Relaxed surfaces of NaBSiO4 (P63)

Miller indices refer to the conventional cell with roughly a = 8.0 Å, c = 7.7 Å. A slab's termination, or an adsorbate's site, needn't be the most stable one. Unless it was free, the lattice is the bulk crystal's, which may come from another functional.

A (11-20) slab (18 B, 18 Na, 72 O and 18 Si atoms), relaxed in r2SCAN with the first 54 atoms held:
126
Lattice="7.6913 0 0 0 13.909 0 0 0 27.0802" pbc="T T F"
O 0.235 12.156 11.425
Na 2.08 0 11.533
Na 5.926 0 11.533
O 7.156 2.782 11.454
Na 2.358 4.636 11.533
Na 5.676 4.636 11.533
O 0.049 7.463 11.475
Na 1.83 9.273 11.533
Na 6.204 9.273 11.533
O 4.08 1.753 11.64
O 3.895 6.446 11.59
O 3.31 11.127 11.611
O 1.939 2.558 12.258
Si 0.398 2.357 12.716
B 3.321 2.353 12.743
Si 0.398 6.801 12.914
B 3.321 6.827 12.905
O 1.939 6.304 12.97
Si 0.398 11.705 12.982
B 3.321 11.684 12.965
O 4.08 12.939 12.997
O 0.235 0.784 13.105
O 3.895 3.682 13.071
O 3.31 8.278 13.099
O 0.049 10.128 13.128
O 7.156 5.496 13.177
O 1.939 12.002 13.384
O 5.785 8.862 13.696
O 3.31 1.459 13.903
O 0.049 3.272 14.009
O 4.08 6.171 13.976
O 3.895 10.736 13.952
O 7.156 12.586 13.981
O 5.785 0.65 14.11
O 0.235 7.924 14.083
Si 4.244 9.158 14.098
B 7.167 9.18 14.115
B 7.167 0.128 14.176
Si 4.244 0.154 14.166
B 7.167 4.602 14.337
Si 4.244 4.597 14.364
O 5.785 4.397 14.822
O 0.235 5.201 15.44
O 0.049 0.509 15.491
Na 1.83 2.318 15.548
Na 6.204 2.318 15.548
Na 2.08 6.955 15.548
Na 5.926 6.955 15.548
O 7.156 9.737 15.469
Na 2.358 11.591 15.548
Na 5.676 11.591 15.548
O 3.31 4.172 15.626
O 3.895 13.4 15.605
O 4.08 8.708 15.655
Na 7.135 7.23 6.951
Na 1.375 11.663 7.079
O 0.099 13.66 7.174
O 0.126 5.27 7.315
Na 6.202 11.905 7.292
O 7.311 9.868 7.354
O 1.99 9.689 8.346
Si 0.35 9.395 8.676
Si 0.364 13.732 8.724
Si 0.312 4.722 8.755
O 1.974 13.149 8.929
O 3.96 5.94 9.031
O 7.48 3.236 9.076
O 0.25 7.831 9.08
B 3.117 9.502 9.07
O 4.023 10.544 9.107
O 3.269 1.235 9.165
O 1.958 4.651 9.207
B 3.282 4.755 9.242
B 3.119 13.798 9.249
O 7.125 12.458 9.253
O 5.791 1.7 9.735
O 0.332 1.013 9.846
O 4.04 3.728 9.819
O 3.308 8.392 9.853
O 4.12 13.067 9.879
B 7.153 2.227 9.985
O 7.321 5.659 9.962
O 0.056 10.239 10.042
Si 4.308 2.136 10.071
Si 4.274 7.086 10.139
B 7.232 7.068 10.115
O 5.79 7.574 10.071
Si 4.303 11.521 10.387
B 7.181 11.564 10.351
O 5.797 11.356 10.901
O 1.951 9.508 16.179
Si 0.457 9.342 16.693
B 3.336 9.3 16.729
Si 0.428 13.778 16.941
Si 0.462 4.819 17.009
O 3.901 10.625 17.038
O 1.944 13.289 17.01
B 3.386 13.795 16.965
O 3.475 1.295 17.118
B 3.307 4.728 17.096
O 4.177 5.942 17.235
O 0.275 7.797 17.201
O 7.154 12.471 17.227
O 0.195 3.227 17.261
O 1.946 5.255 17.346
B 7.127 2.2 17.838
B 6.965 7.065 17.831
O 3.279 8.406 17.827
O 5.803 2.303 17.873
O 7.114 5.719 17.915
O 0.114 1.014 18.049
O 3.635 3.718 18.004
O 0.177 10.32 17.974
B 6.963 11.361 18.011
O 4.096 13.032 18
O 5.82 7.715 18.151
Si 4.157 2.233 18.326
Si 4.21 7.131 18.357
Si 4.196 11.468 18.405
O 5.836 11.174 18.734
O 3.465 10.996 19.726
O 3.971 1.685 19.766
Na 2.356 8.959 19.788
O 3.944 7.203 19.906
Na 5.221 9.201 20.001
Na 3.289 13.633 20.129

A (10-10) slab (12 B, 12 Na, 48 O and 12 Si atoms), relaxed in r2SCAN with the first 35 atoms held:
84
Lattice="7.6913 0 0 0 8.0304 0 0 0 29.4043" pbc="T T F"
O 7.156 0.078 11.651
O 0.049 2.419 12.043
O 0.049 5.554 12.141
O 3.895 1.596 12.65
O 3.895 6.492 12.551
O 3.31 3.937 13.041
O 5.785 4.741 13.266
Na 2.358 0 13.505
Na 5.676 0 13.505
Si 4.244 5.199 13.466
B 7.167 5.226 13.47
Si 0.398 2.565 13.62
B 3.321 2.583 13.598
O 1.939 2.163 13.916
O 0.235 4.123 14.07
O 7.156 6.386 14.365
O 7.156 1.566 14.5
O 4.08 2.55 14.854
O 4.08 5.587 15.04
O 1.939 6.593 15.173
O 3.895 7.973 15.315
Si 0.398 6.649 15.67
B 3.321 6.658 15.696
Na 2.08 4.015 15.824
Na 5.926 4.015 15.824
Si 4.244 1.382 15.977
B 7.167 1.372 15.951
O 0.049 0.057 16.332
O 5.785 1.437 16.474
O 0.235 2.443 16.607
O 0.235 5.48 16.793
O 3.31 6.464 17.147
O 3.31 1.645 17.283
O 4.08 3.908 17.577
O 5.785 5.867 17.731
O 7.092 1.983 7.475
Na 5.687 0.297 7.567
O 4.115 6.731 7.955
O 2.022 2.301 8.221
O 3.596 4.062 8.341
Si 0.382 2.409 8.59
Na 2.281 7.911 8.8
B 3.031 2.962 8.877
Si 4.275 5.473 8.871
O 0.31 4.003 9.196
O 5.865 5.04 9.152
B 7.217 5.125 9.26
O 0.12 6.321 9.657
O 0.351 1.439 9.914
O 3.395 2.499 10.154
O 3.547 5.621 10.352
O 4.054 7.953 10.627
O 5.811 1.857 10.762
B 7.196 1.423 11.069
Si 4.281 1.451 11.065
Na 5.992 3.987 11.217
Na 1.822 4.054 11.238
Si 0.379 6.845 11.208
B 3.382 6.79 11.191
O 1.944 7.192 11.335
Na 1.752 0.067 17.964
Si 4.257 5.446 18.014
B 7.185 5.473 18.052
Na 6.034 0.019 18.232
B 3.372 2.782 18.226
Si 0.426 2.856 18.196
O 1.967 3.216 18.504
O 7.183 4.11 18.62
O 0.054 6.495 18.922
O 0.048 1.542 19.151
O 4.088 2.45 19.397
O 3.887 5.761 19.595
B 3.515 7.039 20.035
O 2.202 7.341 20.184
O 4.474 7.996 20.199
B 7.157 1.13 20.37
Si 0.691 6.672 20.422
Si 4.445 1.589 20.721
O 6.112 1.86 20.866
Na 6.449 4.202 20.91
O 7.548 8.009 20.955
Na 2.364 3.789 21.16
O 0.66 5.368 21.282
O 3.609 2.058 21.934
